Relaxed structures: P6/mmm AlB2(10-12) on P42/mnm GeO2(110)

1 cell of AlB2(10-12) on 1 of GeO2(110), with [1-210] along [001]; the film is strained by +1.7% and −3.8% in the plane and −0.2% along its normal. The learned potential PET-MAD placed the film on the substrate, for up to three pairs of terminations. DFT then relaxed up to 6 Å on each side of the interface, with the rest of the substrate held and the rest of the film rigid, and the same atoms of each slab alone.

The interface (8 Al, 16 B, 12 Ge and 24 O atoms), relaxed in r2SCAN+rVV10:
60
Lattice="2.8753 0 0 0 6.2219 0 0 0 43.2" pbc="T T F"
O 2.872 0.003 6.944
O 1.437 1.957 8.043
O 1.436 4.259 8.034
Ge 1.435 6.22 8.019
Ge 2.874 3.109 8.329
O 0 6.217 9.385
O 2.875 3.111 10.126
O 1.437 1.223 11.31
O 1.438 4.997 11.315
Ge 2.875 6.221 11.257
Ge 1.437 3.11 11.366
O 0 3.111 12.522
O 0 0 13.213
Ge 1.438 0 14.423
O 1.438 1.901 14.423
Ge 0 3.111 14.423
O 1.438 4.321 14.423
O 0 0 15.633
O 0 3.111 16.324
Ge 0 0 17.534
O 1.438 1.21 17.534
Ge 1.438 3.111 17.534
O 1.438 5.012 17.534
O 0 3.111 18.744
O 0 0 19.435
O 1.438 1.907 20.627
Ge 0 3.111 20.588
O 1.438 4.318 20.638
Ge 1.438 0.004 20.69
O 0 0.016 21.908
O 0 3.084 22.474
Ge 1.438 3.109 23.604
O 1.436 4.957 23.734
O 1.436 1.242 23.834
Ge 2.873 6.161 23.961
O 0 3.141 24.895
Al 0 2.02 26.189
B 0 6.135 26.277
B 1.438 0.657 26.937
Al 1.438 4.711 27.268
B 1.438 2.244 27.803
B 0 3.013 28.22
Al 0 0.572 28.715
B 0 4.458 29.166
B 1.438 5.203 29.6
Al 1.438 2.841 30.079
B 1.437 0.458 30.501
B 2.875 1.195 30.97
Al 2.875 5.043 31.431
B 0.002 2.67 31.871
B 1.44 3.414 32.361
Al 1.436 1.039 32.81
B 1.44 4.918 33.209
B 0.002 5.677 33.644
Al 0 3.155 34.177
B 0.002 0.883 34.631
B 1.438 1.576 35.149
Al 1.439 5.417 35.549
B 1.439 3.127 35.987
B 0.002 3.918 36.239

The slab of P42/mnm GeO2(110) alone (12 Ge and 24 O atoms), relaxed in r2SCAN+rVV10:
36
Lattice="2.8753 0 0 0 6.2219 0 0 0 32" pbc="T T F"
O 2.872 0.003 6.966
Ge 1.435 6.22 8.041
O 1.437 1.957 8.064
O 1.436 4.259 8.055
Ge 2.874 3.109 8.351
O 0 6.217 9.406
O 2.875 3.111 10.148
O 1.437 1.223 11.332
O 1.438 4.997 11.336
Ge 2.875 6.221 11.278
Ge 1.437 3.11 11.387
O 0 3.111 12.544
O 0 0 13.235
Ge 1.438 0 14.445
O 1.438 1.901 14.445
Ge 0 3.111 14.445
O 1.438 4.321 14.445
O 0 0 15.655
O 0 3.111 16.346
Ge 0 0 17.556
O 1.438 1.21 17.556
Ge 1.438 3.111 17.556
O 1.438 5.012 17.556
O 0 3.111 18.766
O 0 0 19.456
Ge 1.438 0 20.618
O 1.438 1.888 20.666
Ge 0 3.112 20.733
O 1.438 4.335 20.665
O 0 0.001 21.853
O 0 3.113 22.597
Ge 0 0.002 23.65
O 1.438 1.157 23.923
O 1.438 5.069 23.924
Ge 1.438 3.113 23.973
O 0 3.113 25.039

The strained slab of P6/mmm AlB2(10-12) alone (8 Al and 16 B atoms), relaxed in r2SCAN+rVV10:
24
Lattice="2.8753 0 0 0 6.2219 0 0 0 24" pbc="T T F"
Al 0.001 2.204 6.834
B 0.001 6.219 7.514
B 1.439 0.734 7.861
Al 1.438 4.635 7.947
B 1.439 2.294 8.699
B 0.001 3.038 9.136
Al 0.001 0.654 9.64
B 0.001 4.516 10.044
B 1.439 5.232 10.53
Al 1.44 2.908 10.964
B 1.439 0.509 11.426
B 0.001 1.262 11.889
Al 0.001 5.11 12.35
B 0.004 2.737 12.79
B 1.442 3.482 13.281
Al 1.437 1.106 13.729
B 1.441 4.986 14.129
B 0.004 5.744 14.563
Al 0.002 3.222 15.096
B 0.003 0.95 15.55
B 1.44 1.643 16.068
Al 1.441 5.484 16.468
B 1.441 3.194 16.906
B 0.004 3.985 17.158

The interface (8 Al, 16 B, 12 Ge and 24 O atoms), relaxed in r2SCAN+rVV10:
60
Lattice="2.8753 0 0 0 6.2219 0 0 0 43.2" pbc="T T F"
O 2.872 0.003 7.002
O 1.437 1.957 8.1
O 1.436 4.259 8.091
Ge 1.435 6.22 8.076
Ge 2.874 3.109 8.386
O 0 6.217 9.442
O 2.875 3.111 10.183
Ge 2.875 6.221 11.314
O 1.437 1.223 11.367
Ge 1.437 3.11 11.423
O 1.438 4.997 11.372
O 0 3.111 12.579
O 0 0 13.27
Ge 1.438 0 14.48
O 1.438 1.901 14.48
Ge 0 3.111 14.48
O 1.438 4.321 14.48
O 0 0 15.69
O 0 3.111 16.381
Ge 0 0 17.591
O 1.438 1.21 17.591
Ge 1.438 3.111 17.591
O 1.438 5.012 17.591
O 0 3.111 18.801
O 0 0 19.492
O 1.438 4.321 20.628
O 1.438 1.897 20.728
Ge 0 3.122 20.659
Ge 1.438 6.209 20.724
O 0 6.143 21.965
O 0.001 3.283 22.522
O 1.438 1.31 23.593
Ge 1.438 3.156 23.706
Ge 0.001 0.201 23.927
O 1.438 5.037 24.102
O 0.001 3.035 24.883
B 1.438 5.283 25.764
B 0 6.165 26.087
Al 0.001 3.736 26.546
B 0.001 1.403 27.1
B 1.438 2.127 27.557
Al 1.438 6.079 27.862
B 1.438 3.637 28.464
B 0.001 4.414 28.852
Al 0.001 2.009 29.307
B 0 5.894 29.765
B 1.438 0.401 30.249
Al 1.438 4.267 30.682
B 1.439 1.889 31.137
B 0.002 2.64 31.605
Al 2.873 0.257 32.061
B 0.002 4.138 32.472
B 1.44 4.881 32.937
Al 1.437 2.493 33.405
B 1.441 0.1 33.894
B 0.004 0.824 34.378
Al 0 4.697 34.975
B 0.001 2.386 35.221
B 1.439 3.16 35.525
Al 1.435 0.899 36.253

The strained slab of P6/mmm AlB2(10-12) alone (8 Al and 16 B atoms), relaxed in r2SCAN+rVV10:
24
Lattice="2.8753 0 0 0 6.2219 0 0 0 24" pbc="T T F"
B 1.441 5.223 6.777
B 0.004 5.996 7.092
Al 0.004 3.692 7.244
B 0.004 1.378 7.937
B 1.441 2.121 8.421
Al 1.441 6.044 8.794
B 1.441 3.59 9.382
B 0.003 4.351 9.832
Al 0.004 1.998 10.179
B 0.003 5.85 10.707
B 1.441 0.385 11.162
Al 1.441 4.235 11.62
B 1.442 1.857 12.075
B 0.005 2.608 12.543
Al 0.001 0.225 12.998
B 0.005 4.106 13.409
B 1.443 4.849 13.875
Al 1.44 2.461 14.342
B 1.444 0.068 14.832
B 0.007 0.792 15.316
Al 0.003 4.665 15.913
B 0.004 2.354 16.158
B 1.442 3.128 16.463
Al 1.438 0.867 17.19
